Relaxed crystal structures

FeAlSi (P4mm), relaxed in r2SCAN:
{"group": "P4mm", "cell": {"a": 2.77, "c": 5.319}, "sites": [["Fe", "1a", 0, 0, 0], ["Al", "1b", 0.5, 0.5, 0.2866], ["Si", "1b", 0.5, 0.5, 0.7611]]}

LiFeSi (P21/m), relaxed in r2SCAN:
{"group": "P2_1/m", "cell": {"a": 2.875, "b": 4.051, "c": 6.996, "beta": 91.43}, "sites": [["Li", "2e", 0.2438, 0.25, 0.1182], ["Fe", "2e", 0.7211, 0.25, 0.4534], ["Si", "2e", 0.2286, 0.25, 0.7245]]}

LiFeSi (Pmmn), no spin, relaxed in r2SCAN:
{"group": "Pmmn", "origin": 2, "cell": {"a": 2.712, "b": 4.021, "c": 6.934}, "sites": [["Li", "2a", 0.25, 0.25, 0.1191], ["Fe", "2b", 0.25, 0.75, 0.5525], ["Si", "2a", 0.25, 0.25, 0.715]]}
